Relaxed structures from a DFT study of F on O's site in amorphous In-Ga oxide (In:Ga = 3:1)

They can include metastable forms and reference structures, such as a clean host or a free molecule. Learned potentials proposed many of the starting structures, and made any amorphous part.

A periodic cell (FGa18In54O107, charge +1), relaxed in r2SCAN:
180
Lattice="13.3577 0 0 0 13.3577 0 0 0 13.3577" pbc="T T T"
O 2.122 13.258 0.037
In 1.061 8.619 0.091
O 0.171 10.476 0.129
O 8.665 2.338 0.193
In 13.263 4.558 0.223
In 8.361 6.857 0.157
O 11.673 8.442 0.415
O 11.598 5.828 0.515
O 8.402 8.885 0.545
O 2.808 10.056 0.72
O 11.684 2.997 0.846
O 6.438 6.133 0.771
In 10.066 4.356 1.022
O 10.572 11.114 0.977
Ga 11.392 12.9 0.957
O 3.503 2.408 1.051
Ga 4.408 9.221 1.289
In 1.252 1.505 1.352
In 1.355 11.734 1.375
O 13.117 13.175 1.449
O 6.413 3.205 1.587
In 6.599 12.011 1.622
O 1.331 4.494 1.696
O 4.858 13.1 1.683
O 1.049 7.572 1.808
Ga 9.315 9.813 1.796
In 2.641 6.11 1.868
O 9.43 6.251 1.988
O 10.363 0.453 2.196
In 8.008 2.033 2.185
In 11.514 7.118 2.216
O 4.159 7.623 2.162
O 5.587 10.267 2.168
Ga 4.731 3.066 2.295
O 7.594 0.127 2.788
In 11.411 2.172 2.819
O 9.513 3.363 2.845
O 4.244 4.79 2.8
In 5.756 6.338 2.807
O 8.184 10.9 2.786
O 2.158 0.204 2.855
O 0.121 2.257 3.114
O 9.947 8.62 3.084
O 0.745 10.67 3.149
O 12.047 5.342 3.405
In 9.493 12.432 3.446
F 6.995 8.162 3.511
In 1.052 8.594 3.543
In 4.125 0.189 3.567
In 0.542 4.3 3.653
O 4.934 2.101 3.884
In 8.791 6.959 3.914
O 11.028 11.111 3.887
O 1.835 6.012 3.988
O 12.445 8.031 3.993
O 7.293 5.538 4.124
In 6.379 10.234 4.087
Ga 12.831 11.382 4.279
O 7.545 2.123 4.471
O 5.661 12.356 4.461
In 1.261 0.997 4.608
O 12.888 13.15 4.559
Ga 6.985 0.285 4.702
O 10.742 2.071 4.809
O 2.074 3.143 4.778
In 3.376 4.89 4.82
O 4.435 9.923 4.806
O 4.772 6.59 4.891
In 10.891 9.279 4.977
In 9.145 3.427 5.064
O 8.515 12.787 5.24
In 12.194 6.276 5.308
O 1.979 8.721 5.277
Ga 6.106 2.747 5.536
O 10.285 7.246 5.465
O 3.094 13.339 5.541
In 3.891 8.187 5.835
O 7.539 10.156 5.803
O 12.71 10.315 5.864
In 11.751 0.753 6.014
O 4.896 4.04 5.995
O 13.091 4.486 5.976
In 6.324 5.743 6.13
In 3.947 11.402 6.085
O 10.249 4.741 6.309
O 5.98 1.089 6.423
O 0.417 1.413 6.519
O 7.491 3.884 6.519
O 7.757 7.215 6.499
Ga 8.812 11.471 6.502
O 10.033 10.091 6.721
In 1.374 3.276 6.796
In 0.903 9.319 6.931
O 10.532 12.693 6.934
O 2.456 5.14 7.031
O 13.257 7.275 7.037
Ga 7.163 8.888 7.096
O 5.327 8.906 7.248
O 2.279 10.867 7.304
In 3.79 0.78 7.424
In 9.448 6.364 7.394
In 11.722 3.868 7.52
O 5.009 12.366 7.601
Ga 1.526 6.547 7.701
O 2.691 7.964 7.71
O 11.207 1.886 7.752
In 11.582 11.059 7.82
O 3.074 2.594 7.851
O 5.213 6.154 7.938
Ga 6.745 0.245 8.005
O 7.903 12.104 8.024
In 4.2 4.363 8.111
O 13.231 12.444 8.127
O 8.143 1.503 8.234
O 0.172 3.169 8.547
In 9.795 0.387 8.657
O 10.305 7.713 8.682
O 12.959 9.634 8.718
Ga 1.516 11.815 8.674
In 13.04 1.078 8.82
In 7.685 3.476 8.768
O 7.844 9.097 8.765
O 5.643 3.208 8.972
In 4.512 7.998 8.953
O 8.876 5.132 9.139
O 11.766 5.246 9.14
In 12.304 7.437 9.125
O 2.778 13.123 9.098
O 10.059 11.569 9.431
O 0.918 6.454 9.458
Ga 8.337 10.734 9.558
In 4.754 11.796 9.622
O 5.877 0.366 9.688
O 4.134 9.849 9.883
O 11.398 0.413 9.963
In 0.345 4.455 10.114
In 8.945 7.878 10.296
O 6.688 11.134 10.445
O 1.246 11.292 10.464
Ga 13.202 10.084 10.609
O 0.468 1.238 10.742
O 4.198 6.887 10.651
In 5.427 2.253 10.796
In 10.317 4.759 10.778
O 2.254 4.518 10.881
O 7.584 2.846 10.96
O 12.527 8.393 11.028
O 8.936 0.094 11.118
O 10.408 2.708 11.086
O 8.888 9.773 11.133
Ga 10.738 12.479 11.085
In 2.101 0.064 11.209
In 2.212 6.609 11.314
O 10.363 6.741 11.483
O 11.751 10.954 11.519
O 3.504 1.739 11.58
O 1.965 8.699 11.619
O 3.954 12.159 11.633
In 6.971 12.877 11.551
O 12.391 4.184 11.655
O 7.287 7.436 11.68
Ga 8.974 1.846 11.775
In 3.485 10.084 11.86
In 12.273 1.989 12.031
O 5.197 4.129 12.083
In 7.127 9.618 12.296
In 5.249 6.517 12.399
Ga 11.944 7.144 12.409
O 6.074 1.09 12.534
O 11.211 0.202 12.628
In 3.042 3.622 12.608
O 0.411 6.54 12.577
O 8.804 4.926 12.786
O 5.098 8.949 12.879
O 0.9 2.69 13.05
In 7.028 3.742 12.996
O 7.212 11.555 13.128
O 3.265 5.866 13.177
Ga 11.728 10.201 13.212
In 4.181 0.545 13.296

A periodic cell (FGa18In54O107, charge +1), relaxed in HSE06:
180
Lattice="13.3577 0 0 0 13.3577 0 0 0 13.3577" pbc="T T T"
O 2.141 13.244 0.033
In 1.062 8.603 0.062
O 0.161 10.441 0.1
O 8.635 2.308 0.201
In 13.246 4.548 0.216
In 8.315 6.861 0.212
O 11.646 8.432 0.405
O 11.6 5.833 0.525
O 8.42 8.887 0.55
O 2.819 10.08 0.704
O 6.394 6.219 0.808
O 11.65 3.037 0.885
O 3.519 2.437 1.037
O 10.582 11.11 0.974
Ga 11.414 12.888 0.957
In 10.056 4.386 1.054
Ga 4.41 9.243 1.294
In 1.364 11.687 1.322
In 1.222 1.454 1.353
O 13.147 13.118 1.443
O 6.411 3.222 1.578
In 6.595 12.019 1.636
O 1.331 4.527 1.655
O 4.88 13.14 1.684
O 1.099 7.617 1.804
Ga 9.317 9.82 1.806
In 2.644 6.129 1.865
O 9.439 6.267 2.021
O 10.421 0.436 2.216
In 7.989 2.057 2.191
In 11.504 7.117 2.217
O 4.143 7.656 2.179
O 5.56 10.3 2.202
Ga 4.734 3.094 2.293
O 7.626 0.14 2.765
In 11.395 2.191 2.826
O 4.245 4.812 2.805
In 5.727 6.385 2.833
O 8.185 10.915 2.776
O 2.181 0.26 2.866
O 9.492 3.366 2.867
O 0.106 2.264 3.101
O 9.943 8.628 3.094
O 0.76 10.678 3.132
O 12.076 5.352 3.407
In 9.506 12.426 3.429
F 6.997 8.204 3.533
In 1.051 8.618 3.537
In 4.136 0.214 3.566
In 0.559 4.303 3.606
O 4.939 2.118 3.872
In 8.787 6.977 3.931
O 11.04 11.108 3.866
O 1.837 5.995 3.967
O 12.451 8.031 3.973
O 7.264 5.603 4.124
In 6.351 10.262 4.112
Ga 12.837 11.388 4.253
O 5.676 12.383 4.427
O 7.544 2.11 4.48
In 1.262 1.021 4.595
O 12.917 13.144 4.572
Ga 7.009 0.28 4.676
O 10.746 2.064 4.812
O 2.057 3.169 4.77
In 3.37 4.899 4.814
O 4.749 6.603 4.915
O 4.426 9.952 4.866
In 10.903 9.279 4.957
In 9.149 3.393 5.09
O 8.52 12.759 5.212
In 12.212 6.282 5.294
O 1.967 8.703 5.277
Ga 6.103 2.734 5.539
O 10.302 7.237 5.459
O 3.096 13.347 5.54
O 7.515 10.135 5.812
O 12.711 10.31 5.834
In 3.883 8.2 5.852
In 11.778 0.759 6.005
O 4.901 4.045 5.966
O 13.09 4.517 6.005
In 6.32 5.748 6.125
In 3.865 11.418 6.101
O 10.236 4.716 6.32
O 5.976 1.084 6.437
O 0.423 1.437 6.49
O 7.481 3.873 6.506
O 7.771 7.187 6.53
Ga 8.779 11.451 6.482
O 10.036 10.109 6.679
In 1.374 3.285 6.787
In 0.875 9.308 6.916
O 10.542 12.711 6.904
O 2.458 5.134 7.038
O 13.269 7.282 7.051
Ga 7.17 8.863 7.11
O 5.343 8.839 7.264
O 2.22 10.861 7.306
In 3.775 0.765 7.436
In 9.455 6.333 7.4
In 11.737 3.865 7.507
O 4.959 12.349 7.601
O 11.228 1.89 7.739
Ga 1.536 6.544 7.707
O 2.7 7.957 7.712
O 3.091 2.593 7.81
In 11.567 11.075 7.779
O 5.225 6.118 7.942
Ga 6.747 0.253 8.004
O 7.892 12.11 7.995
In 4.226 4.337 8.064
O 13.199 12.468 8.121
O 8.154 1.496 8.253
O 0.189 3.153 8.55
In 9.807 0.376 8.61
O 10.303 7.659 8.702
O 12.901 9.644 8.688
Ga 1.475 11.822 8.676
In 13.02 1.082 8.836
In 7.682 3.458 8.774
O 7.881 9.1 8.761
O 5.649 3.211 8.991
In 4.508 7.964 8.959
O 8.913 5.063 9.124
O 11.795 5.231 9.123
In 12.309 7.425 9.125
O 2.734 13.129 9.086
O 10.046 11.591 9.411
O 0.931 6.435 9.463
Ga 8.342 10.736 9.554
In 4.768 11.776 9.615
O 5.864 0.36 9.671
O 4.177 9.826 9.884
O 11.358 0.442 9.958
In 0.364 4.447 10.101
In 8.966 7.885 10.321
O 6.704 11.154 10.434
O 1.196 11.268 10.44
Ga 13.125 10.109 10.569
O 0.458 1.196 10.745
In 10.367 4.742 10.735
O 4.217 6.862 10.66
In 5.427 2.237 10.793
O 7.59 2.821 10.966
O 2.223 4.508 10.954
O 12.54 8.396 11.013
O 8.882 9.775 11.132
Ga 10.72 12.506 11.088
In 2.118 0.07 11.199
O 8.937 0.078 11.184
O 10.421 2.726 11.159
In 2.229 6.586 11.333
O 10.392 6.702 11.452
O 11.703 10.958 11.515
O 3.504 1.749 11.589
O 12.421 4.18 11.64
O 3.924 12.141 11.588
In 6.973 12.868 11.559
O 7.311 7.442 11.699
O 2.047 8.649 11.655
Ga 8.984 1.839 11.792
In 3.519 10.066 11.851
In 12.295 1.985 12.042
O 5.22 4.125 12.092
In 7.146 9.614 12.314
In 5.257 6.515 12.408
Ga 11.941 7.136 12.409
O 6.048 1.067 12.508
O 11.252 0.204 12.635
In 3.085 3.636 12.632
O 0.406 6.555 12.582
O 8.76 4.94 12.871
O 5.118 8.976 12.894
In 7.04 3.705 12.982
O 0.827 2.639 13.088
O 7.158 11.546 13.134
O 3.292 5.863 13.189
Ga 11.715 10.187 13.201
In 4.174 0.568 13.31

A periodic cell (FGa18In54O107, charge -1), relaxed in r2SCAN:
180
Lattice="13.3577 0 0 0 13.3577 0 0 0 13.3577" pbc="T T T"
O 2.053 13.225 0.018
In 1.084 8.607 0.107
O 8.659 2.36 0.194
In 13.272 4.519 0.203
O 0.16 10.446 0.162
O 6.522 5.918 0.368
O 11.656 8.417 0.44
O 11.626 5.775 0.489
O 8.354 8.824 0.542
O 2.804 10.055 0.738
O 11.702 2.916 0.784
In 10.06 4.255 0.863
O 3.47 2.334 1.021
O 10.544 11.083 0.981
Ga 11.349 12.88 0.977
In 1.212 1.488 1.338
Ga 4.41 9.22 1.283
In 1.327 11.725 1.399
O 13.074 13.158 1.449
O 6.396 3.226 1.553
O 4.705 12.83 1.629
O 1.294 4.442 1.712
O 9.42 6.177 1.714
In 6.562 11.961 1.671
O 1.042 7.536 1.804
Ga 9.272 9.783 1.784
In 2.607 6.054 1.851
O 4.112 7.573 2.033
O 10.348 0.436 2.235
In 7.975 2.073 2.188
In 11.423 7.027 2.222
O 5.689 10.113 2.199
Ga 4.716 2.977 2.26
In 5.758 6.314 2.502
O 9.526 3.363 2.739
O 4.263 4.738 2.715
O 2.079 0.126 2.834
O 7.543 0.17 2.771
In 11.396 2.188 2.801
O 8.177 10.896 2.807
O 0.108 2.234 3.12
O 9.804 8.501 3.055
O 0.668 10.662 3.16
O 12.012 5.28 3.426
In 8.307 6.922 3.355
In 4.052 0.07 3.523
In 0.952 8.586 3.522
In 9.442 12.438 3.483
O 4.947 1.899 3.72
In 0.546 4.285 3.701
O 12.359 7.997 3.93
O 10.949 11.047 3.87
O 1.909 5.934 3.975
In 6.351 10.288 4.186
Ga 12.74 11.35 4.292
F 7.05 8.323 4.447
O 5.66 12.383 4.438
In 1.223 0.941 4.602
O 7.539 2.232 4.569
O 12.806 13.127 4.571
Ga 6.905 0.402 4.653
O 7.967 5.361 4.657
O 4.348 9.945 4.747
O 10.747 2.215 4.801
O 2.116 3.08 4.759
In 3.482 4.807 4.767
O 4.827 6.513 4.892
In 9.195 3.689 4.963
In 10.753 9.215 4.963
O 1.951 8.673 5.222
O 8.46 12.903 5.241
In 12.1 6.235 5.335
O 3.051 13.262 5.533
O 10.379 7.322 5.677
In 3.895 8.135 5.73
Ga 6.379 2.812 5.926
O 12.656 10.274 5.861
In 11.685 0.828 5.985
O 4.999 4.002 5.99
O 13.141 4.475 5.956
O 7.372 10.425 5.997
In 6.411 5.804 6.169
In 3.914 11.314 6.152
O 10.363 4.788 6.384
O 5.99 1.095 6.521
O 0.385 1.406 6.498
Ga 8.765 11.602 6.537
O 9.954 10.182 6.681
In 1.403 3.249 6.768
O 7.549 3.947 6.829
O 7.663 7.251 6.924
In 0.874 9.265 6.887
O 10.507 12.755 6.937
O 2.48 5.098 7.011
O 13.284 7.244 7.037
Ga 7.123 8.992 7.131
O 5.257 8.974 7.19
O 2.216 10.818 7.309
In 3.783 0.737 7.384
In 9.466 6.409 7.388
In 11.769 3.875 7.548
O 2.68 7.95 7.64
O 4.973 12.333 7.609
Ga 1.552 6.508 7.669
O 11.229 1.895 7.782
O 3.097 2.558 7.82
In 11.552 11.055 7.762
O 5.158 6.166 7.926
Ga 6.775 0.336 8.1
In 4.221 4.345 8.081
O 7.952 12.24 8.126
O 13.198 12.431 8.123
O 8.157 1.582 8.361
O 0.205 3.161 8.535
In 9.809 0.434 8.696
O 10.349 7.754 8.711
O 12.938 9.639 8.704
Ga 1.475 11.782 8.669
In 13.044 1.064 8.799
O 7.836 9.255 8.789
In 7.697 3.559 8.94
In 4.473 8.006 8.877
O 5.636 3.202 9
In 12.342 7.439 9.098
O 2.733 13.097 9.078
O 8.913 5.21 9.227
O 11.804 5.263 9.183
O 0.951 6.445 9.437
O 10.104 11.593 9.435
Ga 8.345 10.84 9.6
In 4.743 11.793 9.629
O 5.835 0.364 9.722
O 4.124 9.839 9.864
O 11.414 0.433 10.013
In 0.336 4.449 10.11
In 8.954 7.995 10.218
O 6.665 11.169 10.491
O 1.208 11.274 10.464
O 4.14 6.891 10.579
Ga 13.155 10.076 10.591
O 0.46 1.242 10.724
In 5.362 2.217 10.807
In 10.316 4.804 10.803
O 2.238 4.488 10.859
O 10.37 2.705 11.048
O 7.515 2.819 11.017
O 12.543 8.371 11.025
O 8.915 0.095 11.133
Ga 10.734 12.462 11.095
In 2.058 0.022 11.194
O 8.912 9.868 11.165
In 2.184 6.582 11.304
O 7.297 7.522 11.526
O 11.748 10.938 11.546
O 3.452 1.662 11.566
O 12.371 4.151 11.645
O 10.29 6.836 11.582
O 1.98 8.672 11.639
O 3.917 12.128 11.628
In 6.96 12.883 11.62
Ga 8.951 1.859 11.781
In 3.491 10.057 11.851
In 12.224 1.952 11.979
O 5.107 4.038 12.015
In 5.211 6.473 12.249
In 7.13 9.633 12.293
Ga 11.947 7.145 12.426
O 11.174 0.173 12.644
O 6.015 1.058 12.582
In 3.007 3.562 12.581
O 8.874 4.838 12.577
O 0.407 6.516 12.563
O 5.102 8.965 12.863
O 0.912 2.672 13.022
In 6.979 3.817 12.968
O 3.245 5.821 13.143
In 8.485 6.833 13.213
Ga 11.721 10.174 13.238
O 7.236 11.551 13.183
In 4.126 0.469 13.294

A periodic cell (FGa18In54O107, charge -1), relaxed in HSE06:
180
Lattice="13.3577 0 0 0 13.3577 0 0 0 13.3577" pbc="T T T"
O 2.061 13.214 0.009
In 1.114 8.637 0.119
O 8.642 2.338 0.194
In 13.261 4.525 0.21
O 0.144 10.436 0.165
O 6.512 5.879 0.291
O 11.634 5.779 0.519
O 11.624 8.418 0.453
O 8.37 8.806 0.555
O 11.687 2.934 0.8
O 2.792 10.093 0.767
In 10.061 4.267 0.867
O 3.464 2.334 0.996
O 10.549 11.079 0.998
Ga 11.365 12.872 0.976
In 1.193 1.45 1.341
Ga 4.413 9.27 1.278
In 1.334 11.707 1.386
O 13.095 13.132 1.441
O 6.388 3.21 1.524
O 4.738 12.886 1.62
O 1.272 4.474 1.707
O 9.406 6.175 1.695
In 6.561 11.956 1.698
In 2.598 6.064 1.849
O 1.109 7.592 1.82
Ga 9.272 9.76 1.807
O 4.126 7.572 1.927
In 7.963 2.084 2.19
Ga 4.704 2.996 2.225
In 11.39 7.018 2.238
O 10.397 0.418 2.257
O 5.642 10.155 2.269
In 5.747 6.328 2.405
O 9.515 3.362 2.731
O 4.269 4.761 2.684
O 2.093 0.149 2.838
O 7.577 0.175 2.752
In 11.383 2.198 2.805
O 8.181 10.889 2.802
O 0.097 2.239 3.107
O 9.775 8.464 3.086
O 0.677 10.678 3.17
In 8.23 6.902 3.297
In 4.067 0.11 3.509
O 12.029 5.295 3.45
In 0.941 8.617 3.534
In 9.456 12.413 3.455
O 4.913 1.948 3.701
In 0.553 4.287 3.689
O 12.358 7.998 3.911
O 10.953 11.024 3.862
O 1.924 5.914 3.962
In 6.313 10.298 4.236
Ga 12.733 11.356 4.288
F 7.037 8.336 4.434
O 5.676 12.411 4.388
Ga 6.945 0.386 4.638
In 1.217 0.958 4.586
O 7.537 2.223 4.554
O 12.813 13.127 4.58
In 3.498 4.808 4.739
O 8.002 5.389 4.671
O 10.743 2.232 4.799
O 2.103 3.107 4.754
O 4.327 9.953 4.82
O 4.806 6.514 4.943
In 9.191 3.703 4.968
In 10.756 9.204 4.965
O 1.939 8.645 5.238
O 8.48 12.874 5.209
In 12.134 6.241 5.344
O 3.041 13.281 5.518
O 10.505 7.361 5.812
In 3.891 8.134 5.775
O 12.655 10.274 5.849
Ga 6.366 2.799 5.895
In 11.7 0.852 5.972
O 5.002 4 5.959
O 13.145 4.493 5.977
O 7.367 10.407 6.01
In 3.774 11.338 6.137
In 6.425 5.814 6.167
O 10.352 4.776 6.397
O 6.01 1.082 6.517
O 0.386 1.433 6.463
Ga 8.749 11.595 6.522
O 9.961 10.208 6.654
In 1.41 3.255 6.763
O 7.526 3.927 6.811
O 7.702 7.233 6.927
In 0.838 9.245 6.882
O 10.516 12.779 6.908
O 2.478 5.089 7.055
O 13.319 7.247 7.078
Ga 7.148 8.97 7.147
O 5.299 8.887 7.217
O 2.133 10.809 7.313
In 3.769 0.715 7.404
In 9.49 6.397 7.417
In 11.778 3.881 7.541
O 4.88 12.293 7.582
Ga 1.58 6.511 7.71
O 2.711 7.941 7.664
In 11.542 11.079 7.729
O 11.251 1.905 7.772
O 3.122 2.55 7.774
In 4.248 4.321 8.03
O 5.2 6.123 7.957
Ga 6.802 0.375 8.096
O 7.946 12.261 8.096
O 13.16 12.463 8.122
O 8.186 1.59 8.388
O 0.216 3.149 8.534
In 9.832 0.432 8.653
O 12.881 9.656 8.691
Ga 1.422 11.792 8.671
In 13.025 1.077 8.822
O 10.356 7.715 8.767
O 7.887 9.279 8.783
In 7.692 3.555 8.927
In 4.5 7.966 8.898
O 5.641 3.22 9.024
In 12.35 7.437 9.112
O 2.662 13.115 9.06
O 8.952 5.139 9.213
O 11.823 5.253 9.178
O 10.099 11.625 9.415
O 0.952 6.445 9.467
Ga 8.344 10.873 9.589
In 4.764 11.775 9.603
O 5.792 0.371 9.656
O 4.168 9.818 9.853
O 11.381 0.46 10.012
In 0.33 4.444 10.096
In 9.001 8.065 10.256
O 1.156 11.267 10.449
O 6.675 11.218 10.471
O 4.129 6.866 10.603
Ga 13.083 10.105 10.567
O 0.438 1.219 10.744
In 5.355 2.183 10.784
In 10.33 4.807 10.802
O 2.2 4.483 10.896
O 7.519 2.799 11.016
O 12.567 8.382 11.029
O 10.394 2.725 11.108
Ga 10.716 12.487 11.098
In 2.049 0.011 11.18
O 8.916 0.089 11.178
O 8.908 9.935 11.175
In 2.159 6.572 11.33
O 7.373 7.563 11.516
O 3.441 1.654 11.551
O 10.322 6.822 11.587
O 11.705 10.945 11.556
O 3.884 12.126 11.57
O 12.396 4.165 11.65
O 2.067 8.64 11.7
In 6.979 12.867 11.652
Ga 8.966 1.857 11.781
In 3.537 10.056 11.829
In 12.233 1.966 12.006
O 5.112 3.985 12.016
In 5.134 6.192 12.199
In 7.157 9.636 12.323
O 5.984 1.033 12.532
Ga 11.955 7.155 12.451
In 2.951 3.508 12.576
O 8.884 4.826 12.583
O 0.409 6.548 12.6
O 11.202 0.179 12.651
O 5.141 9.159 12.891
In 7.011 3.765 12.951
O 0.881 2.653 13.056
O 3.219 5.726 13.147
In 8.469 6.82 13.189
Ga 11.708 10.167 13.245
O 7.239 11.557 13.212
In 4.113 0.463 13.281
